Relaxed surfaces of Ba2Ni (C2/m)

Miller indices refer to the conventional cell with roughly a = 16.4 Å, b = 4.4 Å, c = 7.5 Å, beta = 99.8°. A slab's termination, or an adsorbate's site, needn't be the most stable one. Unless it was free, the lattice is the bulk crystal's, which may come from another functional.

A (100) slab with Ba20 beyond the crystal's formula (Ba48Ni14, net moment 2.7 μB), relaxed in r2SCAN+rVV10:
62
Lattice="8.6286 0 0 0 15.1036 0 0 0 36.7636" pbc="T T F"
Ba 0.006 10.071 8.101
Ba 4.288 10.068 8.088
Ba 6.469 6.166 8.318
Ba 2.153 6.329 8.705
Ba 4.326 2.424 8.965
Ba 8.612 2.425 8.967
Ba 2.156 13.426 9.404
Ba 6.468 13.302 9.551
Ni 2.154 10.279 10.281
Ni 0.272 11.516 10.777
Ni 4.04 11.509 10.771
Ba 0.066 8.363 11.729
Ba 4.251 8.366 11.724
Ba 6.471 4.372 12.442
Ba 4.32 0.386 12.475
Ba 8.62 0.381 12.475
Ba 2.156 4.258 12.638
Ba 6.472 11.588 12.981
Ba 2.158 11.746 13.163
Ba 2.159 7.495 15.78
Ba 6.472 7.472 15.787
Ba 2.16 14.715 16.119
Ba 6.47 14.692 16.089
Ba 4.321 3.203 16.622
Ba 8.624 3.209 16.629
Ba 4.32 10.944 17.128
Ba 8.625 10.954 17.145
Ni 0.005 0.572 18.301
Ni 4.31 0.602 18.319
Ni 4.317 8.181 18.256
Ni 8.626 8.194 18.263
Ni 6.476 1.359 18.445
Ni 2.153 1.388 18.462
Ni 2.16 8.87 18.501
Ni 6.469 8.882 18.507
Ba 2.161 6.109 19.618
Ba 6.466 6.12 19.636
Ba 2.162 13.855 20.134
Ba 6.464 13.86 20.142
Ba 8.625 2.349 20.644
Ba 4.316 2.371 20.675
Ba 4.314 9.592 20.977
Ba 8.627 9.568 20.983
Ba 8.628 5.318 23.601
Ba 4.314 5.476 23.782
Ba 0.001 12.805 24.126
Ba 2.165 1.579 24.289
Ba 6.466 1.574 24.289
Ba 4.315 12.692 24.321
Ba 2.091 8.701 25.034
Ba 6.534 8.698 25.039
Ni 1.885 5.548 25.986
Ni 6.746 5.554 25.992
Ni 0.004 6.785 26.482
Ba 4.318 3.762 27.212
Ba 0.002 3.638 27.36
Ba 2.174 14.639 27.797
Ba 6.46 14.64 27.798
Ba 0.004 10.735 28.059
Ba 4.317 10.897 28.445
Ba 2.152 6.993 28.662
Ba 6.498 6.995 28.675
